Relaxed surfaces of Ni4B3 (C2/c)

Miller indices refer to the conventional cell with roughly a = 6.4 Å, b = 4.8 Å, c = 7.8 Å, beta = 103.3°. A slab's termination, or an adsorbate's site, needn't be the most stable one. Unless it was free, the lattice is the bulk crystal's, which may come from another functional.

A (11-1) slab with H added as an adsorbate (36 B, 1 H and 48 Ni atoms), relaxed in r2SCAN with the first 44 atoms held:
85
Lattice="7.9562 0 0 0.2379 8.1585 0 0 0 23.6553" pbc="T T F"
Ni 1.917 3.165 5.834
Ni 5.895 3.165 5.834
Ni 3.908 1.616 6.02
Ni 7.886 1.616 6.02
Ni 2.029 5.738 6.016
Ni 6.007 5.738 6.016
B 3.986 6.329 6.226
B 7.964 6.329 6.226
B 1.956 1.261 6.366
B 5.934 1.261 6.366
B 3.142 7.884 6.385
B 7.12 7.884 6.385
Ni 3.963 4.386 6.814
Ni 7.941 4.386 6.814
Ni 1.148 7.813 6.973
Ni 5.126 7.813 6.973
B 2.992 2.68 7.427
B 6.97 2.68 7.427
B 1.987 4.271 7.506
B 5.965 4.271 7.506
B 1.05 5.907 7.76
B 5.028 5.907 7.76
Ni 0.988 2.373 8.117
Ni 4.966 2.373 8.117
Ni 3.054 6.444 8.116
Ni 7.032 6.444 8.116
Ni 2.93 0.779 8.225
Ni 6.908 0.779 8.225
Ni 0.969 4.63 9.309
Ni 4.948 4.63 9.309
Ni 2.921 3.015 9.49
Ni 6.899 3.015 9.49
Ni 1.049 7.1 9.508
Ni 5.027 7.1 9.508
B 3.027 7.658 9.799
B 7.005 7.658 9.799
B 1.877 1.14 9.964
B 5.855 1.14 9.964
B 0.929 2.741 10.128
B 4.908 2.741 10.128
Ni 3.894 1.039 10.602
Ni 7.872 1.039 10.602
Ni 2.965 5.753 10.553
Ni 6.943 5.753 10.553
B 1.951 4.049 11.027
B 5.929 4.056 11.039
B 1.004 5.651 11.196
B 4.979 5.657 11.184
B 4.073 7.294 11.361
B 8.053 7.291 11.355
Ni 6.049 7.847 11.647
Ni 2.081 7.853 11.649
Ni 3.941 3.779 11.663
Ni 7.911 3.776 11.669
Ni 1.912 2.164 11.843
Ni 5.897 2.16 11.831
Ni 3.932 6.01 12.927
Ni 7.892 6.017 12.931
Ni 7.789 0.347 13.03
Ni 1.888 4.432 13.029
Ni 3.826 0.355 13.062
Ni 5.856 4.379 13.075
B 1.844 0.875 13.4
B 5.811 0.88 13.386
B 0.895 2.519 13.64
B 4.856 2.504 13.61
B 3.862 4.109 13.739
B 7.845 4.122 13.731
Ni 1.97 7.126 14.172
Ni 5.924 7.153 14.2
Ni 2.877 2.401 14.329
Ni 6.891 2.395 14.307
B 0.92 5.533 14.788
B 4.887 5.497 14.768
B 3.949 7.042 14.796
B 7.927 7.068 14.772
B 2.882 0.443 14.938
B 6.848 0.458 14.914
Ni 0.851 1.042 15.128
Ni 2.934 5.162 15.139
Ni 6.925 5.192 15.131
Ni 4.829 1.091 15.186
Ni 0.955 3.625 15.312
Ni 4.948 3.573 15.354
H 4.812 2.233 16.298

A (11-1) slab with H added as an adsorbate (36 B, 1 H and 48 Ni atoms), relaxed in r2SCAN with the first 44 atoms held:
85
Lattice="7.9562 0 0 0.2379 8.1585 0 0 0 23.6553" pbc="T T F"
Ni 1.917 3.165 5.834
Ni 5.895 3.165 5.834
Ni 3.908 1.616 6.02
Ni 7.886 1.616 6.02
Ni 2.029 5.738 6.016
Ni 6.007 5.738 6.016
B 3.986 6.329 6.226
B 7.964 6.329 6.226
B 1.956 1.261 6.366
B 5.934 1.261 6.366
B 3.142 7.884 6.385
B 7.12 7.884 6.385
Ni 3.963 4.386 6.814
Ni 7.941 4.386 6.814
Ni 1.148 7.813 6.973
Ni 5.126 7.813 6.973
B 2.992 2.68 7.427
B 6.97 2.68 7.427
B 1.987 4.271 7.506
B 5.965 4.271 7.506
B 1.05 5.907 7.76
B 5.028 5.907 7.76
Ni 0.988 2.373 8.117
Ni 4.966 2.373 8.117
Ni 3.054 6.444 8.116
Ni 7.032 6.444 8.116
Ni 2.93 0.779 8.225
Ni 6.908 0.779 8.225
Ni 0.969 4.63 9.309
Ni 4.948 4.63 9.309
Ni 2.921 3.015 9.49
Ni 6.899 3.015 9.49
Ni 1.049 7.1 9.508
Ni 5.027 7.1 9.508
B 3.027 7.658 9.799
B 7.005 7.658 9.799
B 1.877 1.14 9.964
B 5.855 1.14 9.964
B 0.929 2.741 10.128
B 4.908 2.741 10.128
Ni 3.894 1.039 10.602
Ni 7.872 1.039 10.602
Ni 2.965 5.753 10.553
Ni 6.943 5.753 10.553
B 5.931 4.048 11.028
B 1.954 4.052 11.026
B 1.003 5.651 11.194
B 4.984 5.654 11.182
B 4.068 7.296 11.36
B 8.05 7.296 11.359
Ni 2.072 7.867 11.635
Ni 3.941 3.773 11.67
Ni 7.918 3.768 11.669
Ni 6.048 7.851 11.654
Ni 1.916 2.167 11.835
Ni 5.891 2.159 11.845
Ni 3.954 6.013 12.927
Ni 7.9 6.016 12.926
Ni 7.794 0.357 13.044
Ni 1.895 4.44 13.028
Ni 5.882 4.413 13.037
Ni 3.788 0.326 13.063
B 1.84 0.883 13.405
B 5.809 0.878 13.395
B 0.895 2.518 13.624
B 4.884 2.516 13.644
B 3.877 4.128 13.732
B 7.85 4.115 13.727
Ni 1.976 7.109 14.085
Ni 5.955 7.135 14.174
Ni 2.914 2.416 14.263
Ni 6.889 2.393 14.333
B 0.929 5.54 14.785
B 4.908 5.533 14.796
B 3.953 7.072 14.764
B 7.947 7.072 14.786
B 6.85 0.452 14.954
B 2.832 0.43 15.062
Ni 4.839 1.062 15.131
Ni 2.955 5.19 15.131
Ni 6.931 5.179 15.14
Ni 0.839 1.032 15.169
Ni 0.968 3.624 15.306
Ni 4.95 3.625 15.315
H 2.188 0.723 16.154

A (11-1) slab with Cl added as an adsorbate (36 B, 1 Cl and 48 Ni atoms), relaxed in r2SCAN with the first 44 atoms held:
85
Lattice="7.9562 0 0 0.2379 8.1585 0 0 0 23.6553" pbc="T T F"
Ni 1.917 3.165 5.834
Ni 5.895 3.165 5.834
Ni 3.908 1.616 6.02
Ni 7.886 1.616 6.02
Ni 2.029 5.738 6.016
Ni 6.007 5.738 6.016
B 3.986 6.329 6.226
B 7.964 6.329 6.226
B 1.956 1.261 6.366
B 5.934 1.261 6.366
B 3.142 7.884 6.385
B 7.12 7.884 6.385
Ni 3.963 4.386 6.814
Ni 7.941 4.386 6.814
Ni 1.148 7.813 6.973
Ni 5.126 7.813 6.973
B 2.992 2.68 7.427
B 6.97 2.68 7.427
B 1.987 4.271 7.506
B 5.965 4.271 7.506
B 1.05 5.907 7.76
B 5.028 5.907 7.76
Ni 0.988 2.373 8.117
Ni 4.966 2.373 8.117
Ni 3.054 6.444 8.116
Ni 7.032 6.444 8.116
Ni 2.93 0.779 8.225
Ni 6.908 0.779 8.225
Ni 0.969 4.63 9.309
Ni 4.948 4.63 9.309
Ni 2.921 3.015 9.49
Ni 6.899 3.015 9.49
Ni 1.049 7.1 9.508
Ni 5.027 7.1 9.508
B 3.027 7.658 9.799
B 7.005 7.658 9.799
B 1.877 1.14 9.964
B 5.855 1.14 9.964
B 0.929 2.741 10.128
B 4.908 2.741 10.128
Ni 3.894 1.039 10.602
Ni 7.872 1.039 10.602
Ni 2.965 5.753 10.553
Ni 6.943 5.753 10.553
B 1.952 4.054 11.041
B 5.93 4.051 11.025
B 4.98 5.647 11.195
B 1.001 5.654 11.185
B 4.077 7.289 11.353
B 8.054 7.295 11.361
Ni 3.932 3.77 11.674
Ni 7.918 3.78 11.662
Ni 2.069 7.847 11.651
Ni 6.066 7.856 11.65
Ni 1.914 2.159 11.838
Ni 5.885 2.167 11.836
Ni 3.91 6.016 12.927
Ni 7.907 6.009 12.927
Ni 3.815 0.344 13.021
Ni 5.869 4.436 13.027
Ni 7.811 0.352 13.078
Ni 1.878 4.374 13.078
B 1.828 0.883 13.41
B 5.817 0.88 13.389
B 0.885 2.509 13.639
B 4.875 2.533 13.632
B 3.867 4.125 13.734
B 7.855 4.104 13.743
Ni 1.957 7.134 14.193
Ni 5.942 7.13 14.176
Ni 2.915 2.398 14.286
Ni 6.854 2.406 14.303
B 0.915 5.491 14.75
B 4.898 5.528 14.776
B 7.927 7.048 14.773
B 3.949 7.056 14.776
B 2.887 0.446 14.887
B 6.846 0.447 14.926
Ni 4.833 1.056 15.121
Ni 2.952 5.179 15.147
Ni 6.913 5.176 15.139
Ni 0.838 1.06 15.216
Ni 4.943 3.624 15.311
Ni 0.938 3.602 15.406
Cl 0.929 2.23 17.146

A (001) slab (12 B and 16 Ni atoms), relaxed in r2SCAN with the first 14 atoms held:
28
Lattice="3.9781 0 0 -1.0151 3.8464 0 0 0 28.1112" pbc="T T F"
Ni 0.08 3.633 5.913
B 1.057 1.823 6.217
Ni 3.013 1.319 6.359
B 0.039 2.622 7.531
Ni 2.015 3.086 7.884
Ni 1.059 0.818 8.143
B 3.014 1.276 8.395
Ni 0.059 2.582 9.556
B 2.025 2 9.872
Ni 3.09 0.248 10.187
B 1.073 2.703 11.322
Ni 1.132 0.673 11.747
Ni 3.065 2.222 11.813
B 3.124 0.193 12.238
Ni 1.114 2.648 13.381
B 2.177 0.899 13.7
Ni 0.165 0.307 13.99
B 1.223 1.624 15.153
Ni 3.193 2.082 15.491
Ni 1.193 3.662 15.659
B 0.203 0.302 16.031
Ni 1.3 1.591 17.202
B 3.219 1.001 17.515
Ni -0.703 3.09 17.738
B 2.267 1.798 19.143
Ni 1.288 3.616 19.239
Ni 0.258 1.304 19.401
B -0.676 3.151 19.712

A (001) slab with H added as an adsorbate (36 B, 1 H and 48 Ni atoms), relaxed in r2SCAN with the first 42 atoms held:
85
Lattice="-4.9932 3.8464 0 -1.9479 -7.6928 0 0 0 28.1112" pbc="T T F"
B -2.603 -4.523 5.865
B -3.618 -0.676 5.865
B -4.633 3.17 5.865
Ni -1.667 -6.368 6.194
Ni -2.682 -2.521 6.194
Ni -3.697 1.325 6.194
Ni -4.616 -4.057 6.33
Ni -5.631 -0.211 6.33
Ni -1.653 -0.211 6.33
B -3.638 -5.875 6.451
B -4.654 -2.029 6.451
B -0.675 -2.029 6.451
Ni -2.627 -4.575 7.834
Ni -3.642 -0.728 7.834
Ni -4.657 3.118 7.834
B -2.678 -6.662 8.077
B -3.693 -2.816 8.077
B -4.708 1.031 8.077
Ni -5.614 -2.239 8.405
Ni -1.636 -2.239 8.405
Ni -2.651 1.607 8.405
B -6.719 -3.552 9.556
B -2.741 -3.552 9.556
B -3.756 0.294 9.556
Ni -2.699 -5.596 10.048
Ni -4.718 -4.013 9.982
Ni -3.714 -1.749 10.048
Ni -5.733 -0.167 9.982
Ni -1.755 -0.167 9.982
Ni -4.729 2.097 10.048
B -5.691 -2.21 10.473
B -1.713 -2.21 10.473
B -2.728 1.636 10.473
Ni -6.781 -3.533 11.607
Ni -2.803 -3.533 11.607
Ni -3.818 0.313 11.607
B -4.768 -2.95 11.923
B -0.79 -2.95 11.923
B -1.805 0.896 11.923
Ni -4.818 -5.045 12.238
Ni -5.833 -1.199 12.238
Ni -1.855 -1.199 12.238
B -3.819 -3.66 13.38
B -4.835 0.188 13.378
B -0.855 0.187 13.379
Ni -2.863 -5.481 13.787
Ni -3.882 -1.637 13.783
Ni -4.894 2.21 13.788
Ni -5.814 -3.181 13.874
Ni -1.839 -3.178 13.874
Ni -2.851 0.667 13.869
B -4.847 -4.996 14.279
B -5.866 -1.147 14.278
B -1.884 -1.146 14.277
Ni -3.863 -3.606 15.441
Ni -4.879 0.245 15.431
Ni -0.906 0.25 15.437
B -4.924 -1.859 15.747
B -0.94 -1.855 15.747
B -3.906 -5.699 15.761
Ni -1.894 -5.095 16.03
Ni -2.906 -1.257 16.016
Ni -3.928 2.615 16.025
B -2.895 -6.403 17.215
B -3.92 -2.558 17.207
B -4.939 1.293 17.203
Ni -2.914 0.834 17.427
Ni -5.875 -3.015 17.465
Ni -1.902 -3.024 17.459
Ni -3.897 -4.601 17.747
Ni -4.916 -0.75 17.708
Ni -0.945 -0.749 17.727
B -1.883 -5.07 18.083
B -2.923 -1.206 18.054
B -3.935 2.636 18.063
Ni -2.926 -6.382 19.224
Ni -3.919 -2.525 19.222
Ni -4.955 1.333 19.229
B -1.914 -1.993 19.381
B -2.931 1.821 19.374
B -5.886 -1.95 19.493
Ni -5.843 -4.056 19.688
Ni -1.917 -4.006 19.724
Ni -2.92 -0.202 19.676
H -5.941 -1.19 20.567

A (001) slab with H added as an adsorbate (36 B, 1 H and 48 Ni atoms), relaxed in r2SCAN with the first 42 atoms held:
85
Lattice="-4.9932 3.8464 0 -1.9479 -7.6928 0 0 0 28.1112" pbc="T T F"
Ni -5.846 -4.06 5.913
Ni -1.868 -4.06 5.913
Ni -2.883 -0.213 5.913
B -5.884 -2.024 6.217
B -1.906 -2.024 6.217
B -2.921 1.823 6.217
Ni -2.913 -6.374 6.359
Ni -3.928 -2.527 6.359
Ni -4.943 1.319 6.359
B -1.909 -5.071 7.531
B -2.924 -1.224 7.531
B -3.939 2.622 7.531
Ni -3.911 -4.607 7.884
Ni -4.926 -0.761 7.884
Ni -0.948 -0.761 7.884
Ni -5.882 -3.028 8.143
Ni -1.904 -3.028 8.143
Ni -2.919 0.818 8.143
B -2.912 -6.417 8.395
B -3.927 -2.57 8.395
B -4.942 1.276 8.395
Ni -1.889 -5.111 9.556
Ni -2.904 -1.264 9.556
Ni -3.919 2.582 9.556
B -3.901 -5.693 9.872
B -4.916 -1.847 9.872
B -0.938 -1.847 9.872
Ni -3.852 -3.599 10.187
Ni -4.867 0.248 10.187
Ni -0.889 0.248 10.187
B -4.853 -4.99 11.322
B -5.868 -1.143 11.322
B -1.89 -1.143 11.322
Ni -5.809 -3.173 11.747
Ni -1.831 -3.173 11.747
Ni -2.846 0.673 11.747
Ni -2.861 -5.471 11.813
Ni -3.876 -1.624 11.813
Ni -4.891 2.222 11.813
B -3.817 -3.654 12.238
B -4.832 0.193 12.238
B -0.854 0.193 12.238
Ni -4.821 -5.043 13.379
Ni -5.821 -1.202 13.377
Ni -1.847 -1.206 13.377
B -0.791 -2.956 13.701
B -4.762 -2.949 13.704
B -1.809 0.896 13.689
Ni -2.8 -3.559 14.001
Ni -6.786 -3.523 13.997
Ni -3.809 0.305 13.984
B -2.739 1.63 15.146
B -5.718 -2.22 15.155
B -1.742 -2.232 15.152
Ni -3.741 -1.772 15.479
Ni -4.756 2.081 15.48
Ni -2.723 -5.604 15.576
Ni -5.74 -0.184 15.648
Ni -1.77 -0.187 15.645
Ni -4.735 -4.031 15.655
B -6.737 -3.546 16.034
B -3.769 0.301 16.01
B -2.757 -3.563 16.064
Ni -1.647 -2.263 17.195
Ni -5.641 -2.24 17.199
Ni -2.686 1.596 17.2
B -2.694 -6.666 17.523
B -3.717 -2.841 17.533
B -4.724 0.995 17.5
Ni -3.625 -0.749 17.703
Ni -4.686 3.084 17.717
Ni -2.645 -4.566 17.832
B -3.658 -5.886 19.092
B -4.663 -2.038 19.11
B -0.69 -2.035 19.136
Ni -4.662 -4.061 19.195
Ni -5.609 -0.207 19.152
Ni -1.672 -0.22 19.22
Ni -1.68 -6.4 19.375
Ni -2.703 -2.509 19.379
Ni -3.713 1.32 19.397
B -3.636 -0.683 19.688
B -4.646 3.159 19.7
B -2.648 -4.575 19.91
H -2.588 -4.51 21.112

A (001) slab with H added as an adsorbate (36 B, 1 H and 48 Ni atoms), relaxed in r2SCAN with the first 42 atoms held:
85
Lattice="-4.9932 3.8464 0 -1.9479 -7.6928 0 0 0 28.1112" pbc="T T F"
B -2.603 -4.523 5.865
B -3.618 -0.676 5.865
B -4.633 3.17 5.865
Ni -1.667 -6.368 6.194
Ni -2.682 -2.521 6.194
Ni -3.697 1.325 6.194
Ni -4.616 -4.057 6.33
Ni -5.631 -0.211 6.33
Ni -1.653 -0.211 6.33
B -3.638 -5.875 6.451
B -4.654 -2.029 6.451
B -0.675 -2.029 6.451
Ni -2.627 -4.575 7.834
Ni -3.642 -0.728 7.834
Ni -4.657 3.118 7.834
B -2.678 -6.662 8.077
B -3.693 -2.816 8.077
B -4.708 1.031 8.077
Ni -5.614 -2.239 8.405
Ni -1.636 -2.239 8.405
Ni -2.651 1.607 8.405
B -6.719 -3.552 9.556
B -2.741 -3.552 9.556
B -3.756 0.294 9.556
Ni -2.699 -5.596 10.048
Ni -4.718 -4.013 9.982
Ni -3.714 -1.749 10.048
Ni -5.733 -0.167 9.982
Ni -1.755 -0.167 9.982
Ni -4.729 2.097 10.048
B -5.691 -2.21 10.473
B -1.713 -2.21 10.473
B -2.728 1.636 10.473
Ni -6.781 -3.533 11.607
Ni -2.803 -3.533 11.607
Ni -3.818 0.313 11.607
B -4.768 -2.95 11.923
B -0.79 -2.95 11.923
B -1.805 0.896 11.923
Ni -4.818 -5.045 12.238
Ni -5.833 -1.199 12.238
Ni -1.855 -1.199 12.238
B -3.818 -3.662 13.379
B -4.832 0.186 13.378
B -0.855 0.186 13.381
Ni -2.864 -5.484 13.786
Ni -3.879 -1.639 13.776
Ni -4.894 2.21 13.783
Ni -5.815 -3.181 13.876
Ni -1.837 -3.181 13.868
Ni -2.849 0.665 13.878
B -4.847 -4.995 14.276
B -5.864 -1.148 14.275
B -1.883 -1.149 14.276
Ni -3.864 -3.608 15.438
Ni -4.889 0.248 15.428
Ni -0.896 0.238 15.446
B -4.924 -1.858 15.744
B -3.907 -5.707 15.752
B -0.944 -1.861 15.75
Ni -1.894 -5.1 16.026
Ni -2.909 -1.249 16.011
Ni -3.923 2.592 16.02
B -2.904 -6.404 17.215
B -3.925 -2.559 17.195
B -4.941 1.295 17.221
Ni -5.884 -3.023 17.449
Ni -1.912 -3.022 17.438
Ni -2.912 0.828 17.437
Ni -3.905 -4.605 17.743
Ni -4.927 -0.751 17.696
Ni -0.948 -0.76 17.756
B -2.937 -1.207 18.049
B -1.902 -5.053 18.082
B -3.942 2.616 18.064
Ni -2.906 -6.363 19.244
Ni -3.92 -2.542 19.209
Ni -4.969 1.359 19.305
B -5.874 -2.039 19.377
B -1.931 -1.973 19.363
B -2.911 1.831 19.367
Ni -5.836 -4.049 19.683
Ni -1.774 -4.023 19.729
Ni -2.972 -0.199 19.679
H -5.328 0.253 20.412

A (001) slab with Cl added as an adsorbate (36 B, 1 Cl and 48 Ni atoms), relaxed in r2SCAN with the first 42 atoms held:
85
Lattice="-4.9932 3.8464 0 -1.9479 -7.6928 0 0 0 28.1112" pbc="T T F"
B -2.603 -4.523 5.865
B -3.618 -0.676 5.865
B -4.633 3.17 5.865
Ni -1.667 -6.368 6.194
Ni -2.682 -2.521 6.194
Ni -3.697 1.325 6.194
Ni -4.616 -4.057 6.33
Ni -5.631 -0.211 6.33
Ni -1.653 -0.211 6.33
B -3.638 -5.875 6.451
B -4.654 -2.029 6.451
B -0.675 -2.029 6.451
Ni -2.627 -4.575 7.834
Ni -3.642 -0.728 7.834
Ni -4.657 3.118 7.834
B -2.678 -6.662 8.077
B -3.693 -2.816 8.077
B -4.708 1.031 8.077
Ni -5.614 -2.239 8.405
Ni -1.636 -2.239 8.405
Ni -2.651 1.607 8.405
B -6.719 -3.552 9.556
B -2.741 -3.552 9.556
B -3.756 0.294 9.556
Ni -2.699 -5.596 10.048
Ni -4.718 -4.013 9.982
Ni -3.714 -1.749 10.048
Ni -5.733 -0.167 9.982
Ni -1.755 -0.167 9.982
Ni -4.729 2.097 10.048
B -5.691 -2.21 10.473
B -1.713 -2.21 10.473
B -2.728 1.636 10.473
Ni -6.781 -3.533 11.607
Ni -2.803 -3.533 11.607
Ni -3.818 0.313 11.607
B -4.768 -2.95 11.923
B -0.79 -2.95 11.923
B -1.805 0.896 11.923
Ni -4.818 -5.045 12.238
Ni -5.833 -1.199 12.238
Ni -1.855 -1.199 12.238
B -3.818 -3.659 13.38
B -4.833 0.185 13.383
B -0.856 0.185 13.376
Ni -2.863 -5.484 13.777
Ni -3.88 -1.636 13.785
Ni -4.894 2.208 13.782
Ni -5.815 -3.18 13.869
Ni -1.835 -3.182 13.878
Ni -2.854 0.667 13.875
B -4.85 -4.993 14.275
B -5.862 -1.15 14.278
B -1.884 -1.149 14.275
Ni -3.876 -3.599 15.435
Ni -4.876 0.234 15.448
Ni -0.904 0.244 15.429
B -3.917 -5.704 15.74
B -0.942 -1.86 15.745
B -4.922 -1.862 15.764
Ni -1.894 -5.1 16.018
Ni -2.907 -1.272 16.019
Ni -3.928 2.606 16.024
B -2.917 -6.403 17.188
B -3.932 -2.553 17.243
B -4.934 1.298 17.205
Ni -2.931 0.821 17.424
Ni -5.904 -3.018 17.471
Ni -1.897 -3.027 17.455
Ni -3.919 -4.598 17.709
Ni -0.95 -0.759 17.714
Ni -4.933 -0.757 17.762
B -1.933 -5.029 18.051
B -2.931 -1.227 18.056
B -3.952 2.654 18.089
Ni -2.879 -6.393 19.205
Ni -4.931 1.317 19.237
Ni -3.929 -2.428 19.342
B -1.855 -1.987 19.321
B -5.915 -1.939 19.343
B -2.902 1.797 19.319
Ni -5.677 -4.02 19.742
Ni -2.023 -4.049 19.729
Ni -2.838 -0.187 19.669
Cl -3.912 -3.588 21.297

A (001) slab with Cl added as an adsorbate (36 B, 1 Cl and 48 Ni atoms), relaxed in r2SCAN with the first 42 atoms held:
85
Lattice="-4.9932 3.8464 0 -1.9479 -7.6928 0 0 0 28.1112" pbc="T T F"
B -2.603 -4.523 5.865
B -3.618 -0.676 5.865
B -4.633 3.17 5.865
Ni -1.667 -6.368 6.194
Ni -2.682 -2.521 6.194
Ni -3.697 1.325 6.194
Ni -4.616 -4.057 6.33
Ni -5.631 -0.211 6.33
Ni -1.653 -0.211 6.33
B -3.638 -5.875 6.451
B -4.654 -2.029 6.451
B -0.675 -2.029 6.451
Ni -2.627 -4.575 7.834
Ni -3.642 -0.728 7.834
Ni -4.657 3.118 7.834
B -2.678 -6.662 8.077
B -3.693 -2.816 8.077
B -4.708 1.031 8.077
Ni -5.614 -2.239 8.405
Ni -1.636 -2.239 8.405
Ni -2.651 1.607 8.405
B -6.719 -3.552 9.556
B -2.741 -3.552 9.556
B -3.756 0.294 9.556
Ni -2.699 -5.596 10.048
Ni -4.718 -4.013 9.982
Ni -3.714 -1.749 10.048
Ni -5.733 -0.167 9.982
Ni -1.755 -0.167 9.982
Ni -4.729 2.097 10.048
B -5.691 -2.21 10.473
B -1.713 -2.21 10.473
B -2.728 1.636 10.473
Ni -6.781 -3.533 11.607
Ni -2.803 -3.533 11.607
Ni -3.818 0.313 11.607
B -4.768 -2.95 11.923
B -0.79 -2.95 11.923
B -1.805 0.896 11.923
Ni -4.818 -5.045 12.238
Ni -5.833 -1.199 12.238
Ni -1.855 -1.199 12.238
B -3.818 -3.661 13.384
B -4.831 0.188 13.376
B -0.856 0.181 13.378
Ni -2.861 -5.49 13.769
Ni -3.878 -1.638 13.787
Ni -4.894 2.21 13.788
Ni -5.814 -3.183 13.87
Ni -1.838 -3.183 13.872
Ni -2.85 0.667 13.875
B -4.842 -4.993 14.279
B -5.858 -1.151 14.269
B -1.889 -1.151 14.283
Ni -3.879 -3.591 15.447
Ni -4.884 0.245 15.429
Ni -0.902 0.241 15.435
B -3.907 -5.704 15.738
B -4.918 -1.851 15.76
B -0.949 -1.86 15.75
Ni -1.902 -5.087 15.997
Ni -2.917 -1.232 16.034
Ni -3.914 2.582 16.03
B -2.929 -6.384 17.185
B -4.929 1.287 17.206
B -3.926 -2.539 17.257
Ni -5.898 -3.013 17.424
Ni -1.901 -3.016 17.404
Ni -2.922 0.828 17.527
Ni -4.941 -0.757 17.719
Ni -0.95 -0.75 17.744
Ni -3.919 -4.554 17.769
B -1.925 -5.047 18.021
B -2.935 -1.203 18.079
B -3.939 2.643 18.065
Ni -2.917 -6.346 19.216
Ni -4.897 1.314 19.241
B -5.928 -2.016 19.307
B -1.814 -2.018 19.256
Ni -3.924 -2.421 19.386
B -2.899 1.884 19.386
Ni -1.89 -4.039 19.635
Ni -5.875 -4.026 19.675
Ni -2.835 -0.176 19.768
Cl -3.684 -1.344 21.435

A (001) slab with Cl added as an adsorbate (36 B, 1 Cl and 48 Ni atoms), relaxed in r2SCAN with the first 42 atoms held:
85
Lattice="-4.9932 3.8464 0 -1.9479 -7.6928 0 0 0 28.1112" pbc="T T F"
Ni -5.846 -4.06 5.913
Ni -1.868 -4.06 5.913
Ni -2.883 -0.213 5.913
B -5.884 -2.024 6.217
B -1.906 -2.024 6.217
B -2.921 1.823 6.217
Ni -2.913 -6.374 6.359
Ni -3.928 -2.527 6.359
Ni -4.943 1.319 6.359
B -1.909 -5.071 7.531
B -2.924 -1.224 7.531
B -3.939 2.622 7.531
Ni -3.911 -4.607 7.884
Ni -4.926 -0.761 7.884
Ni -0.948 -0.761 7.884
Ni -5.882 -3.028 8.143
Ni -1.904 -3.028 8.143
Ni -2.919 0.818 8.143
B -2.912 -6.417 8.395
B -3.927 -2.57 8.395
B -4.942 1.276 8.395
Ni -1.889 -5.111 9.556
Ni -2.904 -1.264 9.556
Ni -3.919 2.582 9.556
B -3.901 -5.693 9.872
B -4.916 -1.847 9.872
B -0.938 -1.847 9.872
Ni -3.852 -3.599 10.187
Ni -4.867 0.248 10.187
Ni -0.889 0.248 10.187
B -4.853 -4.99 11.322
B -5.868 -1.143 11.322
B -1.89 -1.143 11.322
Ni -5.809 -3.173 11.747
Ni -1.831 -3.173 11.747
Ni -2.846 0.673 11.747
Ni -2.861 -5.471 11.813
Ni -3.876 -1.624 11.813
Ni -4.891 2.222 11.813
B -3.817 -3.654 12.238
B -4.832 0.193 12.238
B -0.854 0.193 12.238
Ni -4.822 -5.039 13.378
Ni -5.824 -1.198 13.378
Ni -1.849 -1.203 13.378
B -0.79 -2.952 13.699
B -4.761 -2.945 13.7
B -1.808 0.9 13.684
Ni -2.8 -3.553 14.003
Ni -6.785 -3.515 13.995
Ni -3.808 0.31 13.982
B -2.734 1.636 15.143
B -5.714 -2.211 15.153
B -1.737 -2.223 15.151
Ni -3.735 -1.764 15.482
Ni -4.752 2.09 15.477
Ni -2.719 -5.594 15.575
Ni -5.737 -0.174 15.646
Ni -1.764 -0.178 15.643
Ni -4.733 -4.02 15.651
B -6.733 -3.535 16.031
B -3.763 0.312 16.008
B -2.755 -3.557 16.068
Ni -1.642 -2.253 17.193
Ni -5.635 -2.227 17.196
Ni -2.676 1.612 17.195
B -2.685 -6.654 17.521
B -3.714 -2.833 17.533
B -4.717 1.008 17.492
Ni -3.626 -0.737 17.701
Ni -4.674 3.096 17.715
Ni -2.637 -4.555 17.848
B -3.659 -5.887 19.081
B -4.655 -2.035 19.106
B -0.679 -2.029 19.132
Ni -4.649 -4.061 19.203
Ni -5.607 -0.201 19.15
Ni -1.663 -0.218 19.221
Ni -1.678 -6.389 19.374
Ni -2.688 -2.506 19.374
Ni -3.705 1.321 19.39
B -3.632 -0.681 19.683
B -4.639 3.162 19.696
B -2.631 -4.548 19.956
Cl -2.561 -4.483 21.739

A (11-2) slab (18 B and 24 Ni atoms), relaxed in r2SCAN:
42
Lattice="3.9781 0 0 -0.7773 10.1745 0 0 0 22.9424" pbc="T T F"
Ni 1.942 4.506 7.186
Ni -0.051 3.124 7.847
Ni 0.035 5.934 7.8
B 1.012 7.703 7.998
B 2.043 6.272 8.107
B 1.968 2.882 8.287
Ni 3.001 8.087 8.259
B 2.93 1.448 8.815
B 2.975 4.573 8.819
Ni 1.061 9.432 9.085
B 3.015 10.043 9.098
Ni 0.927 1.551 9.381
Ni 1.002 4.433 9.651
Ni 0.934 7.109 9.934
Ni 2.95 3.038 10.207
Ni 2.93 5.645 10.564
Ni 2.984 8.563 10.622
B 0.856 0.104 10.797
Ni 2.826 0.684 10.92
B 0.919 5.588 11.273
B 1.046 8.738 11.282
B 1.835 3.979 11.661
B 1.962 7.129 11.669
Ni 0.832 1.858 12.023
B 2.801 2.438 12.145
Ni -0.103 4.154 12.32
Ni -0.049 7.071 12.379
Ni -0.07 9.679 12.735
Ni 1.947 5.608 13.009
Ni 1.879 8.284 13.292
Ni 2.731 0.991 13.561
B -0.134 2.674 13.845
Ni 1.82 3.284 13.858
B 0.728 1.095 14.128
B -0.094 8.144 14.124
Ni -0.12 4.63 14.683
B 0.913 9.835 14.656
B 0.838 6.445 14.835
B 1.869 5.014 14.944
Ni 2.846 6.783 15.142
Ni 2.932 9.593 15.095
Ni 0.938 8.21 15.756
